Relaxed structures: Pnnm OsP2(101) on Pnnm RuP2(101)

1 cell of OsP2(101) on 1 of RuP2(101), with [10-1] along [10-1]; the film is strained by −0.1% and −0.1% in the plane and +0.2% along its normal. The learned potential PET-MAD placed the film on the substrate, for up to three pairs of terminations. DFT then relaxed up to 6 Å on each side of the interface, with the rest of the substrate held and the rest of the film rigid, and the same atoms of each slab alone.

The interface (18 Os, 72 P and 18 Ru atoms), relaxed in r2SCAN+rVV10:
108
Lattice="5.8654 0 0 0 5.8914 0 0 0 57.6" pbc="T T F"
P 4.821 3.719 7.069
P 1.887 5.123 7.063
Ru 2.664 3.01 7.473
Ru 5.599 5.83 7.472
P 3.401 0.756 7.579
P 0.467 2.193 7.58
P 3.39 3.682 9.472
P 0.46 5.158 9.473
Ru 4.109 0.007 9.898
Ru 1.174 2.941 9.898
P 1.914 0.751 10.271
P 4.843 2.196 10.273
P 1.951 3.69 11.969
P 4.884 5.147 11.969
Ru 2.672 0 12.377
Ru 5.605 2.946 12.377
P 0.46 0.744 12.785
P 3.392 2.201 12.785
P 0.528 3.69 14.483
P 3.461 5.147 14.483
Ru 1.249 0 14.891
Ru 4.182 2.946 14.891
P 4.902 0.744 15.299
P 1.97 2.201 15.299
P 4.971 3.69 16.998
P 2.038 5.147 16.998
Ru 5.692 0 17.405
Ru 2.759 2.946 17.405
P 3.479 0.744 17.813
P 0.547 2.201 17.813
P 3.548 3.69 19.512
P 0.615 5.147 19.512
Ru 4.269 0 19.92
Ru 1.336 2.946 19.92
P 2.057 0.744 20.327
P 4.989 2.201 20.327
P 2.125 3.69 22.026
P 5.058 5.147 22.026
Ru 2.846 0 22.434
Ru 5.779 2.946 22.434
P 0.634 0.744 22.842
P 3.566 2.201 22.842
P 0.707 3.691 24.539
P 3.64 5.146 24.539
Ru 1.43 0 24.946
Ru 4.363 2.946 24.946
P 5.087 0.745 25.357
P 2.154 2.2 25.357
P 5.155 3.691 27.05
P 2.222 5.145 27.05
Ru 2.947 2.947 27.461
Ru 0.014 5.889 27.461
P 3.669 0.744 27.87
P 0.736 2.2 27.87
P 3.725 3.693 29.574
P 0.792 5.141 29.573
Os 1.51 2.946 29.988
Os 4.442 5.889 29.988
P 2.227 0.749 30.403
P 5.16 2.195 30.403
P 2.271 3.695 32.116
P 5.204 5.14 32.115
Os 2.988 0.001 32.531
Os 0.054 2.943 32.532
P 0.773 0.747 32.948
P 3.705 2.196 32.948
P 0.808 3.684 34.66
P 3.747 5.153 34.657
Os 1.531 0 35.075
Os 4.459 2.944 35.075
P 5.178 0.732 35.491
P 2.244 2.213 35.489
P 5.212 3.684 37.205
P 2.285 5.153 37.202
Os 0.069 0 37.62
Os 2.998 2.944 37.62
P 3.716 0.732 38.037
P 0.783 2.213 38.035
P 0.824 5.153 39.748
P 3.75 3.684 39.751
Os 4.473 0 40.166
Os 1.536 2.944 40.166
P 2.255 0.732 40.583
P 5.187 2.213 40.58
P 2.289 3.684 42.297
P 5.228 5.153 42.294
Os 3.011 0 42.712
Os 0.074 2.944 42.711
P 0.793 0.732 43.128
P 3.725 2.213 43.126
P 0.827 3.684 44.842
P 3.766 5.153 44.839
Os 1.55 0 45.257
Os 4.478 2.944 45.257
P 5.197 0.732 45.674
P 2.263 2.213 45.671
P 5.224 3.695 47.367
P 2.296 5.143 47.366
Os 3.025 2.955 47.763
Os 0.095 5.884 47.765
P 3.735 0.745 48.18
P 0.801 2.203 48.179
P 3.667 3.705 50.103
P 0.736 5.14 50.104
Os 4.395 0.073 50.208
Os 1.461 2.88 50.206
P 2.246 0.774 50.613
P 5.181 2.179 50.617

The strained slab of Pnnm OsP2(101) alone (18 Os and 36 P atoms), relaxed in r2SCAN+rVV10:
54
Lattice="5.8654 0 0 0 5.8914 0 0 0 34.56" pbc="T T F"
P 3.841 3.709 6.789
P 0.908 5.121 6.787
Os 1.69 3.019 7.191
Os 4.623 5.81 7.191
P 2.421 0.768 7.388
P 5.354 2.17 7.388
P 2.328 3.703 9.251
P 5.261 5.126 9.251
Os 3.037 0.014 9.651
Os 0.104 2.924 9.652
P 0.835 0.739 10.06
P 3.767 2.198 10.059
P 0.862 3.68 11.774
P 3.801 5.149 11.771
Os 4.514 2.941 12.188
Os 1.585 5.888 12.189
P 5.232 0.728 12.605
P 2.299 2.209 12.603
P 5.266 3.68 14.319
P 2.34 5.149 14.316
Os 3.052 2.941 14.734
Os 0.124 5.888 14.734
P 0.837 2.209 15.148
P 3.77 0.728 15.151
P 3.804 3.68 16.865
P 0.878 5.149 16.862
Os 1.59 2.941 17.28
Os 4.527 5.888 17.28
P 2.309 0.728 17.697
P 5.241 2.209 17.694
P 2.343 3.68 19.41
P 5.282 5.149 19.408
Os 0.129 2.941 19.825
Os 3.066 5.888 19.826
P 0.847 0.728 20.242
P 3.779 2.209 20.24
P 0.881 3.68 21.956
P 3.82 5.149 21.953
Os 4.532 2.941 22.371
Os 1.604 5.888 22.371
P 5.251 0.728 22.788
P 2.318 2.209 22.785
P 5.278 3.692 24.481
P 2.35 5.139 24.48
Os 3.079 2.951 24.877
Os 0.15 5.88 24.879
P 3.79 0.742 25.294
P 0.856 2.199 25.293
P 3.721 3.702 27.217
P 0.79 5.137 27.218
Os 4.45 0.07 27.322
Os 1.515 2.877 27.32
P 2.3 0.77 27.727
P 5.235 2.175 27.731
